Relaxed point defects in Sc4In2O9 (P-3c1)

Each is one defect in a periodic cell, named by the atoms that it adds and removes. Nearby atoms may have rearranged, and its site needn't be the most stable one. Unless it was free, the lattice is the bulk crystal's, which may come from another functional.

One interstitial H atom (HIn12O54Sc24, net moment 1 μB), relaxed in r2SCAN with the lattice free:
91
Lattice="-0.0039 -0.0043 -14.4693 0.0186 9.3419 14.4721 8.0922 -4.6518 14.4701" pbc="T T T"
In 0.024 -0.011 -9.277
O 0.864 1.741 -8.429
Sc 0.01 3.078 -6.912
O 1.939 0.153 -6.013
Sc 2.702 1.538 -4.505
Sc 0.016 6.21 -4.494
O 3.744 -0.014 -3.612
O 0.839 1.417 -3.602
O 1.053 4.649 -3.604
Sc 0.007 3.093 -2.727
O 4.284 -1.601 -1.185
O 1.939 -0.17 -1.187
O 1.597 3.051 -1.189
Sc 2.714 1.538 -0.341
Sc 0.015 6.202 -0.317
O 6.226 -1.784 1.172
O 3.448 0.158 1.188
O 1.077 1.559 1.173
O 3.543 2.917 1.166
O 0.771 4.808 1.172
O 0.832 7.563 1.183
In 5.401 -0.044 2.072
In 2.701 4.664 2.069
H 4.559 2.369 2.515
Sc 2.508 1.505 2.673
O 4.56 1.75 3.287
O 7.261 -3.247 3.606
O 4.515 -1.44 3.55
O 1.632 -0.042 3.612
O 1.853 3.211 3.599
O 1.868 6.073 3.618
In 2.695 4.647 5.169
In 5.421 -0.023 5.343
O 0.757 4.492 6.039
O 3.541 6.407 6.049
O 6.556 -1.688 6.062
O 3.314 -0.188 6.057
O 6.314 1.887 6.101
O 3.828 3.064 6.051
O 1.102 7.704 6.053
Sc 2.708 1.553 6.931
Sc 0.037 6.212 6.948
Sc 5.431 3.105 7.606
Sc 2.695 7.785 7.561
O 4.557 -1.753 8.425
O 7.346 0.144 8.434
O 4.308 1.59 8.431
O 1.879 2.902 8.437
O 6.987 -3.069 8.455
O 4.654 4.827 8.45
O 1.605 6.257 8.451
In 5.41 -0.011 9.303
In 2.711 4.659 9.307
In 0.024 9.333 9.324
Sc 5.408 6.225 9.973
O 3.538 3.229 10.848
O 6.228 -1.437 10.861
O 6.233 1.424 10.854
O 6.452 4.674 10.864
O 3.539 6.096 10.862
O 0.846 7.892 10.875
Sc 5.407 3.111 11.713
Sc 2.717 7.773 11.752
In 5.403 -0.008 12.401
In 2.706 4.659 12.407
In 0.02 9.325 12.414
O 7.259 -2.913 13.277
O 7.34 -0.162 13.278
O 4.564 1.755 13.253
O 6.999 3.06 13.263
O 4.655 4.509 13.253
O 1.882 6.418 13.284
Sc 5.403 6.224 14.147
Sc 5.42 3.112 14.714
Sc 8.084 -1.55 14.772
Sc 2.708 7.776 14.794
O 6.492 1.591 15.639
O 6.138 4.808 15.646
O 3.812 6.253 15.645
In 8.044 4.633 16.536
Sc 8.093 1.545 17.195
Sc 5.392 6.222 17.193
O 7.068 -0.015 18.03
O 7.273 3.235 18.095
O 4.368 4.673 18.102
Sc 8.071 -1.547 18.98
Sc 2.727 7.757 18.995
Sc 5.464 3.186 19.097
O 6.186 4.553 20.538
Sc 5.4 6.224 21.42
O 7.285 2.92 22.952

One interstitial Li atom (In12LiO54Sc24), relaxed in r2SCAN with the lattice free:
91
Lattice="0 0 -14.5422 8.066 4.6569 -14.5422 8.066 -4.6569 14.5422" pbc="T T T"
O 9.163 3.072 -23.021
Sc 10.744 3.109 -21.517
O 7.224 2.914 -20.628
Sc 8.062 1.563 -19.086
O 6.212 1.432 -18.173
O 11.582 1.443 -18.187
O 8.872 3.23 -18.173
Sc 5.39 3.111 -17.288
Sc 10.738 3.103 -17.288
O 4.552 1.765 -15.773
O 9.912 1.764 -15.734
O 6.962 3.066 -15.734
Sc 8.062 1.563 -14.845
O 3.479 0.174 -13.435
O 8.813 0.155 -13.333
O 14.184 0.16 -13.341
O 6.467 1.616 -13.333
O 11.851 1.619 -13.341
O 8.905 2.918 -13.333
In 5.378 0.003 -12.453
In 10.755 0.019 -12.453
Sc 8.062 1.563 -11.811
O 7.013 0.022 -10.902
O 12.402 0.003 -10.91
O 1.709 0.099 -10.896
O 9.92 1.426 -10.902
O 4.44 1.451 -10.896
O 7.251 3.242 -10.902
Sc 5.376 3.099 -10.024
In 5.366 -0.009 -9.326
In 10.771 0.015 -9.326
O 11.797 -1.69 -8.499
O 6.504 -1.619 -8.487
O 14.15 -0.153 -8.487
O 8.817 -0.145 -8.479
O 3.376 -0.046 -8.499
O 6.205 1.763 -8.479
O 11.597 1.805 -8.487
Sc 8.062 1.563 -7.589
Sc 8.059 -1.533 -6.975
Sc 13.448 -1.543 -6.975
O 4.54 -1.732 -6.091
O 7.31 0.162 -6.086
O 12.676 0.161 -6.091
O 9.651 1.613 -6.086
O 9.874 -1.747 -5.987
O 1.956 0.131 -5.987
O 4.288 1.648 -5.987
In 5.381 0.007 -5.181
In 10.749 0.02 -5.181
In 16.12 0.006 -5.181
Sc 5.373 -3.094 -4.548
Sc 10.75 -3.094 -4.414
O 8.877 -3.218 -3.603
O 6.198 -1.425 -3.645
O 11.579 -1.409 -3.603
O 3.729 0.003 -3.603
O 9.1 0.028 -3.631
O 14.471 0.015 -3.645
Sc 8.057 -1.524 -2.746
In 5.379 -0.007 -2.072
In 10.763 0.025 -2.072
O 7.216 -2.88 -1.207
O 4.266 -1.605 -1.207
O 9.641 -1.577 -1.231
O 1.925 -0.156 -1.231
O 7.31 -0.14 -1.192
O 12.703 -0.14 -1.207
Sc 10.75 -3.094 -0.441
Sc 5.373 -3.094 -0.31
Sc 2.686 -1.55 0.291
Sc 8.053 -1.539 0.291
Sc 13.445 -1.536 0.291
O 9.15 -3.087 1.108
O 11.556 -1.711 1.108
O 6.216 -1.747 1.201
In 8.052 -4.646 2.089
Sc 10.75 -3.094 2.462
Sc 5.373 -3.094 2.732
O 7.242 -3.211 3.632
O 9.97 -1.517 3.646
O 4.54 -1.416 3.632
Sc 2.668 -1.536 4.518
Sc 8.074 -1.53 4.518
Li 10.75 -3.094 4.849
In 8.048 -4.63 5.216
O 9.011 -2.889 6.043
Sc 5.373 -3.094 6.962
Sc 10.75 -3.094 7.227
O 6.968 -3.053 8.452
In 8.043 -4.642 12.47

One interstitial Zn atom (In12O54Sc24Zn), relaxed in r2SCAN with the lattice free:
91
Lattice="0 0 -14.4829 8.1114 4.6832 -14.4829 8.1114 -4.6832 14.4829" pbc="T T T"
O 9.201 3.045 -22.959
Sc 10.773 3.127 -21.416
O 7.322 2.917 -20.534
Sc 8.125 1.539 -19.029
Sc 2.727 1.563 -19.029
Sc 13.516 1.56 -19.029
O 6.247 1.538 -18.209
O 8.945 3.238 -18.076
O 11.668 1.424 -18.046
Sc 10.795 3.118 -17.235
O 4.645 1.612 -15.662
O 7.011 3.069 -15.652
O 10.023 1.765 -15.65
Sc 13.518 1.537 -14.827
Sc 8.143 1.551 -14.827
Sc 5.431 3.132 -14.155
Sc 10.806 3.118 -14.155
O 3.63 0.132 -13.321
O 8.879 0.152 -13.331
O 14.297 0.184 -13.333
O 6.434 1.473 -13.321
O 11.938 1.6 -13.331
O 8.926 2.904 -13.333
In 0.011 -0.007 -12.425
In 10.826 -0.007 -12.442
In 5.419 -0.007 -11.914
Sc 13.512 1.528 -11.748
Sc 8.154 1.551 -11.748
O 1.671 -0.02 -10.937
O 12.483 -0.014 -10.907
O 10.004 1.431 -10.907
O 7.281 3.245 -10.937
O 7.171 0.049 -10.774
O 4.495 1.482 -10.774
Sc 5.433 3.109 -9.953
In 0.011 -0.007 -9.321
In 10.826 -0.007 -9.341
In 5.419 -0.007 -8.683
O 6.621 -1.815 -8.474
O 3.252 -0.144 -8.474
O 14.283 -0.125 -8.476
O 6.384 1.938 -8.474
O 11.95 -1.58 -8.449
O 8.902 -0.193 -8.449
O 11.627 1.752 -8.449
Sc 8.176 1.542 -7.567
Sc 13.493 1.514 -7.567
Sc 8.139 -1.62 -6.933
Sc 13.567 -1.528 -6.933
O 1.935 0.179 -6.051
O 4.454 -1.952 -6.026
O 9.953 -1.756 -6.024
O 7.586 0.13 -6.026
O 12.778 0.111 -6.024
O 9.748 1.624 -6.024
O 4.217 1.801 -6.026
In 5.419 -0.007 -5.817
In 0.011 -0.007 -5.159
In 10.826 -0.007 -5.179
O 6.343 -1.496 -3.726
O 3.667 -0.063 -3.726
O 8.956 -3.259 -3.593
O 11.645 -1.451 -3.563
O 9.166 0.006 -3.563
O 14.578 -0.001 -3.593
Sc 8.136 -1.597 -2.752
Sc 13.549 -1.542 -2.752
In 5.419 -0.007 -2.586
In 0.011 -0.007 -2.058
In 10.826 -0.007 -2.075
O 7.287 -2.924 -1.169
O 9.693 -1.589 -1.167
O 4.404 -1.487 -1.179
O 1.958 -0.166 -1.169
O 12.763 -0.198 -1.167
O 7.208 -0.146 -1.179
Sc 10.818 -3.11 -0.345
Zn 5.419 -0.007 -0.009
Sc 8.131 -1.587 0.327
O 9.256 -3.108 1.15
O 11.662 -1.773 1.152
O 6.193 -1.626 1.162
Sc 10.813 -3.1 2.735
O 7.304 -3.246 3.546
O 9.993 -1.438 3.576
O 4.591 -1.552 3.709
Sc 2.713 -1.553 4.529
Sc 8.11 -1.577 4.529
O 8.996 -2.941 6.007
Sc 10.81 -3.077 6.916
O 6.999 -3.117 8.432

One interstitial F atom (FIn12O54Sc24, net moment 1 μB), relaxed in r2SCAN with the lattice free:
91
Lattice="0.0029 -0.0154 14.3831 8.1155 4.669 -14.3865 -0.0002 9.2972 14.3733" pbc="T T T"
In 8.057 4.695 -12.413
In 8.111 4.671 -9.256
O 6.187 4.542 -8.361
Sc 5.414 3.126 -6.86
O 7.011 6.281 -6
Sc 5.418 6.207 -4.451
Sc 8.109 10.862 -4.474
O 3.531 3.226 -3.581
O 6.475 4.642 -3.599
O 6.254 7.894 -3.589
Sc 5.415 3.109 -2.705
O 4.651 4.497 -1.18
O 7.29 6.396 -1.176
O 7.36 9.148 -1.191
Sc 2.708 1.555 -0.254
Sc 5.411 6.213 -0.325
O 6.561 10.91 1.131
O 1.123 1.613 1.214
O 3.569 2.886 1.218
O 6.131 4.82 1.185
O 3.817 6.26 1.198
O 6.255 7.554 1.175
In 5.451 9.329 1.975
In 2.717 4.633 2.052
Sc 5.41 6.238 2.718
O 7.153 9.285 3.534
O 1.914 3.228 3.613
O 4.365 4.706 3.622
O 7.282 6.097 3.589
O 4.605 7.929 3.632
O 7.272 12.542 3.582
Sc 5.435 3.158 4.479
In 5.544 9.358 5.025
In 2.723 4.687 5.155
O 0.771 1.768 6.044
O 3.837 3.085 6.023
O 0.78 4.532 6.003
O 3.553 6.483 6.021
O 6.538 7.75 6
O 6.278 11.09 5.991
F 4.026 9.12 6.594
Sc 2.694 1.545 6.792
Sc 5.441 6.24 6.889
Sc 0.009 3.119 7.512
Sc 2.712 7.679 7.624
O 1.887 2.894 8.336
O 4.657 4.812 8.378
O 1.598 6.21 8.393
O 7.348 9.493 8.358
O 4.307 10.958 8.412
O 7.309 12.223 8.358
O 4.58 7.494 8.469
In 0.019 0.012 9.231
In 5.404 9.312 9.214
In 2.728 4.619 9.26
Sc 2.722 10.851 9.871
O 0.84 1.418 10.773
O 1.046 4.637 10.784
O 3.541 6.06 10.805
O 0.856 7.873 10.769
O 3.755 9.298 10.772
O 6.247 10.73 10.783
Sc 0.005 3.089 11.678
Sc 2.716 7.751 11.679
In 2.709 4.631 12.345
In 5.418 9.299 12.322
O 1.602 3.038 13.214
O 1.886 6.395 13.193
O 4.306 7.712 13.206
O 1.954 9.145 13.207
O 4.577 11.043 13.208
O 7.01 12.366 13.177
Sc 0.009 6.199 14.034
Sc 0.025 3.093 14.708
Sc 2.704 7.741 14.707
Sc 5.404 12.388 14.689
O 0.793 4.811 15.549
O 0.82 7.558 15.527
O 3.471 9.437 15.609
Sc 0.024 6.225 17.064
Sc 2.769 10.771 17.234
O 1.494 9.136 17.821
O 4.8 10.795 17.862
O 1.889 6.094 17.969
Sc 2.711 7.753 18.842
Sc 0.046 3.081 18.859
O 2.851 9.925 19.175
O 1.202 7.771 20.423
Sc 0.012 6.223 21.254
O 1.967 9.445 22.713
In 0.023 9.282 26.702

One interstitial Ag atom (AgIn12O54Sc24), relaxed in r2SCAN with the lattice free:
91
Lattice="0.0029 0.0221 -14.5854 0.0044 9.3175 14.5711 8.0869 -4.6856 14.591" pbc="T T T"
In 0.002 0.04 -9.421
O 0.905 1.802 -8.63
Sc 0.06 3.152 -7.293
O 1.954 0.19 -6.105
In 0.009 0.004 -5.229
Sc 2.67 1.581 -4.553
Sc 0.01 6.261 -4.602
O 3.708 0.033 -3.645
O 0.825 1.451 -3.606
O 1.03 4.676 -3.619
Sc 2.702 -1.527 -2.726
Sc 0.045 3.047 -2.381
O 4.251 -1.57 -1.15
O 1.93 -0.152 -1.194
O 1.65 3.121 -1.087
Sc 5.415 -3.082 -0.338
Sc 2.729 1.541 -0.299
Sc 0.007 6.225 -0.319
Sc 0.024 3.113 0.484
O 6.225 -1.742 1.225
O 3.461 0.16 1.197
O 3.568 2.905 1.191
O 0.788 4.852 1.223
O 0.836 7.587 1.176
O 1.144 1.599 1.25
In 2.742 4.674 2.045
In 5.399 0.034 2.062
Sc 5.384 -3.098 2.724
Sc 2.718 1.544 2.74
Sc 0.034 6.255 2.721
O 7.272 -3.226 3.59
O 4.571 -1.412 3.623
O 1.667 -0.002 3.627
O 4.585 1.44 3.63
O 1.893 3.255 3.572
O 1.906 6.133 3.602
Sc 0.021 3.127 4.389
Sc 2.714 -1.539 4.538
In 2.731 4.684 5.141
In 5.414 0.01 5.173
O 0.767 4.547 5.93
O 6.501 -1.629 5.991
O 6.239 1.781 6.036
O 3.809 3.083 6.045
O 3.535 6.432 6.048
O 1.136 7.791 6.05
O 3.499 -0.145 6.098
Sc 2.724 1.564 6.949
Sc 0.021 6.265 6.888
Sc 5.382 -3.107 6.974
Sc 5.41 3.145 7.559
Sc 2.697 7.775 7.573
O 7.42 0.242 8.259
O 7.037 -3.118 8.367
O 1.814 2.927 8.439
O 4.508 -1.857 8.487
O 4.227 1.711 8.464
O 4.639 4.801 8.48
O 1.613 6.279 8.464
In 5.297 0.066 9.218
In 2.686 4.656 9.343
Ag 7.551 -1.376 9.787
Sc 5.33 6.181 10.074
O 3.515 3.227 10.93
O 6.445 4.618 10.899
O 3.491 6.085 10.928
O 0.846 7.891 10.904
O 6.267 1.416 10.961
O 6.132 -1.802 11.432
Sc 5.395 3.076 11.828
In 5.393 -0.026 12.469
In 2.717 4.67 12.485
O 4.564 1.736 13.372
O 6.988 3.036 13.372
O 4.665 4.518 13.357
O 1.858 6.41 13.376
O 7.315 -0.204 13.498
O 7.39 -3.019 13.588
Sc 5.408 3.11 14.879
Sc 2.706 7.758 14.885
O 6.511 1.606 15.779
O 6.147 4.815 15.771
O 3.827 6.251 15.751
In 8.092 4.65 16.632
O 7.06 -0.002 18.171
O 7.276 3.234 18.21
O 4.369 4.656 18.196
Sc 5.408 3.1 19.103
O 6.155 4.505 20.631
O 7.264 2.901 23.038
In 8.088 4.588 27.063

One interstitial Fe atom (FeIn12O54Sc24, net moment 2 μB), relaxed in r2SCAN with the lattice free:
91
Lattice="0 0 -14.499 8.0799 4.6649 -14.499 8.0799 -4.6649 14.499" pbc="T T T"
In 8.068 4.639 -26.935
In 8.04 4.609 -23.827
O 9.2 3.054 -22.937
Sc 5.404 3.098 -21.441
Sc 10.784 3.086 -21.441
O 7.258 2.895 -20.561
In 8.087 4.645 -19.67
Sc 8.091 1.539 -19.023
Sc 13.478 1.539 -19.026
Sc 2.704 1.539 -18.948
O 6.235 1.41 -18.122
O 11.612 1.416 -18.132
O 8.907 3.211 -18.122
Sc 5.408 3.092 -17.238
Sc 10.778 3.086 -17.238
In 8.081 4.65 -16.568
O 4.571 1.74 -15.721
O 9.95 1.74 -15.698
O 6.987 3.049 -15.698
Sc 2.704 1.539 -14.895
Sc 8.091 1.539 -14.812
Sc 13.478 1.539 -14.825
Sc 5.4 3.095 -14.203
Sc 10.784 3.091 -14.203
O 3.503 0.133 -13.381
O 8.847 0.139 -13.314
O 14.224 0.137 -13.322
O 6.5 1.584 -13.314
O 11.891 1.594 -13.322
O 8.925 2.894 -13.314
In 5.417 -0.031 -12.436
In 10.788 0.009 -12.436
Sc 2.704 1.539 -11.98
Sc 8.091 1.539 -11.766
Sc 13.478 1.539 -11.781
O 1.629 -0.017 -10.887
O 7.077 -0.032 -10.878
O 12.436 -0.004 -10.887
O 4.589 1.385 -10.887
O 9.959 1.446 -10.878
O 7.238 3.203 -10.878
Sc 5.348 3.082 -9.985
Fe 2.704 1.539 -9.692
In 5.458 -0.04 -9.328
In 10.775 0.048 -9.328
O 11.852 -1.599 -8.46
O 3.493 -0.149 -8.46
O 6.518 -1.637 -8.439
O 8.849 -0.179 -8.438
O 14.207 -0.176 -8.439
O 6.225 1.741 -8.438
O 11.628 1.765 -8.439
Sc 8.091 1.539 -7.565
Sc 13.478 1.539 -7.56
Sc 2.704 1.539 -7.375
Sc 8.084 -1.567 -6.942
O 4.568 -1.766 -6.057
O 7.333 0.139 -6.062
O 12.714 0.14 -6.057
O 9.682 1.582 -6.062
O 9.916 -1.766 -5.993
O 1.96 0.107 -5.993
O 4.316 1.61 -5.993
In 5.403 -0.018 -5.171
In 10.783 -0.01 -5.171
O 8.913 -3.252 -3.606
O 6.224 -1.449 -3.633
O 11.61 -1.442 -3.606
O 3.749 -0.018 -3.606
O 9.131 -0.004 -3.623
O 14.517 -0.015 -3.633
Sc 8.088 -1.561 -2.739
In 5.402 -0.026 -2.069
In 10.791 -0.008 -2.069
O 7.251 -2.917 -1.212
O 4.291 -1.626 -1.212
O 9.677 -1.61 -1.222
O 1.945 -0.178 -1.222
O 7.335 -0.172 -1.199
O 12.732 -0.17 -1.212
Sc 8.089 -1.569 0.296
O 9.168 -3.114 1.118
O 11.602 -1.732 1.118
O 6.239 -1.779 1.177
O 7.255 -3.257 3.612
O 4.583 -1.452 3.612
O 9.975 -1.417 3.612
Sc 8.126 -1.608 4.514
Sc 2.719 -1.522 4.514
O 8.928 -2.965 6.039
O 6.991 -3.088 8.442

One interstitial N atom (In12NO54Sc24, net moment 1 μB), relaxed in r2SCAN with the lattice free:
91
Lattice="-0.0047 0.0254 -14.4622 0.0025 9.3116 14.4458 8.0865 -4.6958 14.473" pbc="T T T"
O 0.792 1.713 -8.386
O 1.912 0.148 -6.032
Sc 2.665 1.553 -4.5
O 3.71 -0.004 -3.621
O 0.794 1.433 -3.624
O 1.008 4.67 -3.627
O 4.25 -1.6 -1.205
O 1.912 -0.151 -1.204
O 1.559 3.069 -1.203
Sc 2.659 1.561 -0.329
O 6.157 -1.782 1.108
O 0.807 4.865 1.09
O 0.8 7.611 1.144
O 3.392 0.152 1.168
O 1.088 1.627 1.201
O 3.521 2.894 1.196
In 5.319 0.012 1.937
In 8.064 -4.644 2.074
In 2.702 4.662 2.055
Sc 0.011 6.28 2.602
Sc 5.406 -3.096 2.725
Sc 2.691 1.551 2.729
O 4.586 -1.409 3.635
O 1.66 -0.015 3.607
O 4.613 1.382 3.6
O 1.899 3.215 3.644
O 1.874 6.095 3.56
O 7.239 -3.309 3.661
Sc 0.04 3.043 4.585
In 2.711 4.654 5.162
In 5.291 -0.014 5.253
O 3.789 3.028 6.03
O 3.529 6.421 6.012
O 1.084 7.673 6.008
O 6.474 -1.596 6.057
O 3.374 -0.174 6.052
O 6.176 1.73 6.084
O 0.865 4.432 6.18
Sc 2.663 1.548 6.937
Sc 5.371 3.082 7.548
Sc 2.663 7.751 7.532
Sc 8.069 -1.584 7.598
O 6.948 -3.106 8.431
O 4.535 -1.778 8.411
O 7.298 0.129 8.432
O 4.257 1.572 8.424
O 4.596 4.807 8.399
O 1.565 6.25 8.42
O 1.84 2.865 8.455
In 5.36 -0.026 9.295
In 2.667 4.644 9.28
Sc 8.057 1.532 9.949
Sc 5.36 6.197 9.934
O 6.19 -1.462 10.843
O 6.189 1.407 10.841
O 3.496 3.212 10.837
O 6.397 4.643 10.826
O 3.495 6.074 10.825
O 0.799 7.882 10.827
Sc 8.054 -1.585 11.74
Sc 5.362 3.09 11.721
Sc 2.668 7.755 11.706
In 5.358 -0.025 12.386
In 2.666 4.641 12.379
O 6.95 3.056 13.236
O 1.838 6.412 13.227
O 7.24 -2.934 13.268
O 7.294 -0.183 13.261
O 4.528 1.729 13.263
O 4.597 4.479 13.253
Sc 8.052 1.537 14.083
Sc 5.368 6.201 14.112
Sc 2.669 7.736 14.734
Sc 8.063 -1.567 14.786
Sc 5.369 3.108 14.752
O 6.48 1.601 15.588
O 6.134 4.808 15.629
O 3.782 6.248 15.634
N 7.192 -0.466 17.529
O 7.244 3.199 18.045
O 4.366 4.64 18.066
O 7.367 0.297 18.657
Sc 2.683 7.724 18.935
Sc 5.394 3.069 18.963
In 8.073 4.582 19.622
O 6.134 4.448 20.503
Sc 8.074 1.471 21.371
Sc 5.383 6.171 21.362
O 7.241 2.851 22.876
In 8.062 4.61 23.744
In 8.066 4.625 26.841

One interstitial P atom (In12O54PSc24, net moment 1 μB), relaxed in r2SCAN with the lattice free:
91
Lattice="0 0 -14.4913 8.1408 4.7001 -14.4913 8.1408 -4.7001 14.4913" pbc="T T T"
O 9.277 3.111 -22.945
Sc 5.468 3.069 -21.448
O 7.302 2.932 -20.519
Sc 13.595 1.529 -19.087
Sc 8.166 1.607 -19.087
O 11.544 1.318 -18.239
O 6.283 1.456 -18.093
O 8.972 3.259 -18.09
Sc 5.497 3.142 -17.142
O 4.586 1.792 -15.705
O 7.047 3.08 -15.677
O 9.917 1.938 -15.611
Sc 2.741 1.511 -14.756
Sc 8.084 1.575 -14.756
O 3.481 0.146 -13.283
O 8.826 0.146 -13.264
O 6.532 1.617 -13.283
O 12 1.688 -13.264
O 14.345 0.178 -13.239
O 8.961 2.932 -13.239
In 0.004 0.001 -12.367
In 5.431 0.001 -12.408
In 10.858 0.001 -12.33
Sc 2.724 1.567 -11.714
Sc 8.141 1.562 -11.714
O 7.075 -0.006 -10.883
O 4.615 1.428 -10.883
O 1.673 0.014 -10.85
O 12.519 0.01 -10.832
O 10.02 1.434 -10.832
O 7.321 3.248 -10.85
Sc 5.423 3.117 -9.978
In 0.004 0.001 -9.313
In 5.431 0.001 -9.303
In 10.858 0.001 -9.211
O 12.092 -1.823 -8.487
O 8.662 -0.156 -8.487
O 14.343 -0.185 -8.454
O 11.821 1.98 -8.487
O 6.502 -1.643 -8.447
O 3.473 -0.105 -8.447
O 6.319 1.749 -8.447
Sc 13.593 1.547 -7.606
Sc 8.152 1.596 -7.606
Sc 8.07 -1.566 -6.957
Sc 2.755 -1.502 -6.957
In 10.858 0.001 -6.458
O 9.908 -1.903 -6.055
O 12.982 0.129 -6.055
O 9.685 1.775 -6.055
O 4.599 -1.779 -6.008
O 1.957 0.155 -6.027
O 7.389 0.17 -6.008
O 4.306 1.611 -6.008
In 0.004 0.001 -5.171
In 5.431 0.001 -5.141
Sc 10.813 -3.134 -4.595
O 11.656 -1.252 -3.748
O 9.374 -0.064 -3.748
O 8.979 -3.262 -3.598
O 6.266 -1.465 -3.602
O 3.745 0.01 -3.602
O 14.623 0.005 -3.598
P 10.858 0.001 -3.189
Sc 8.119 -1.628 -2.651
Sc 2.677 -1.513 -2.651
In 0.004 0.001 -2.05
In 5.431 0.001 -2.068
O 7.29 -2.939 -1.186
O 4.302 -1.627 -1.214
O 7.405 -0.163 -1.214
O 1.956 -0.14 -1.186
O 9.651 -1.783 -1.12
O 13.007 -0.153 -1.12
In 10.858 0.001 -0.737
Sc 5.468 -3.084 -0.265
Sc 8.147 -1.612 0.386
Sc 2.676 -1.545 0.386
Sc 13.61 -1.541 0.386
O 6.28 -1.761 1.208
O 11.749 -1.832 1.228
O 9.268 -3.108 1.252
Sc 5.428 -3.127 2.777
O 7.299 -3.26 3.642
O 4.603 -1.42 3.609
O 10.036 -1.442 3.659
Sc 2.737 -1.565 4.514
Sc 8.134 -1.55 4.514
O 8.955 -2.924 6.038
Sc 10.83 -3.141 6.885
O 7.035 -3.085 8.464

One interstitial B atom (BIn12O54Sc24), relaxed in r2SCAN with the lattice free:
91
Lattice="0.1022 -0.0266 -14.4435 8.215 4.6795 -14.4921 8.0146 -4.6864 14.3778" pbc="T T T"
In 8.292 4.613 -23.66
O 9.496 2.722 -22.981
Sc 10.991 3.081 -21.409
O 7.318 2.928 -20.482
Sc 8.23 1.523 -18.927
O 6.356 1.416 -18.058
O 11.778 1.407 -18.121
O 9.06 3.237 -18.108
O 10.117 1.747 -15.714
O 4.714 1.753 -15.667
O 7.139 3.061 -15.687
Sc 2.846 1.539 -14.831
Sc 8.251 1.545 -14.826
Sc 5.547 3.119 -14.152
O 3.659 0.109 -13.364
O 14.461 0.137 -13.413
O 12.085 1.588 -13.383
O 9.083 2.908 -13.352
O 9.063 0.097 -13.291
O 6.679 1.569 -13.345
In 5.611 -0.062 -12.46
In 0.142 -0.028 -12.372
In 11.014 -0.008 -12.43
Sc 2.922 1.413 -11.867
Sc 8.25 1.546 -11.811
O 12.708 -0.103 -11.112
O 4.782 1.362 -10.968
O 10.14 1.493 -10.985
O 1.82 -0.031 -10.93
O 7.234 -0.031 -10.913
O 7.414 3.212 -10.928
Sc 5.564 3.121 -10.092
B 10.946 -1.373 -9.597
In 5.475 0.004 -9.317
In 10.436 0.601 -8.994
O 6.51 -1.682 -8.492
O 14.129 -0.247 -8.537
O 11.862 1.996 -8.476
O 3.48 -0.149 -8.44
O 8.494 -0.09 -8.391
O 6.216 1.783 -8.427
Sc 13.594 1.514 -7.616
Sc 2.653 1.45 -7.477
Sc 8.018 1.605 -7.477
Sc 13.519 -1.586 -7.015
Sc 8.105 -1.528 -6.917
O 10.004 -1.762 -6.091
O 12.739 0.132 -6.146
O 4.279 1.622 -6.062
O 9.727 1.598 -6.07
O 4.614 -1.78 -6.011
O 1.947 0.11 -6.041
O 7.339 0.176 -5.973
In 16.235 -0.011 -5.259
In 5.395 0.011 -5.158
In 10.834 -0.006 -5.196
Sc 5.431 -3.126 -4.527
Sc 10.832 -3.119 -4.547
O 8.968 -3.265 -3.682
O 11.666 -1.452 -3.675
O 14.588 0.001 -3.703
O 6.251 -1.452 -3.625
O 3.762 0.018 -3.63
O 9.183 -0.003 -3.641
Sc 2.738 -1.57 -2.752
Sc 8.134 -1.583 -2.77
Sc 13.555 -1.569 -2.81
In 5.444 0.001 -2.067
In 10.851 0.003 -2.109
In 0.025 -0.003 -2.05
O 7.333 -2.939 -1.258
O 9.747 -1.618 -1.272
O 12.803 -0.172 -1.28
O 4.333 -1.619 -1.247
O 1.982 -0.165 -1.23
O 7.401 -0.17 -1.231
Sc 5.462 -3.142 -0.382
Sc 2.74 -1.585 0.273
Sc 8.184 -1.581 0.26
O 9.285 -3.121 1.094
O 6.311 -1.791 1.107
O 11.671 -1.779 1.077
Sc 5.451 -3.152 2.647
O 7.304 -3.264 3.545
O 4.621 -1.434 3.531
O 10.164 -1.715 3.696
Sc 2.766 -1.459 4.409
Sc 7.987 -1.603 4.515
O 11.767 -2.04 5.554
O 8.903 -2.768 6.012
O 6.923 -3.077 8.376
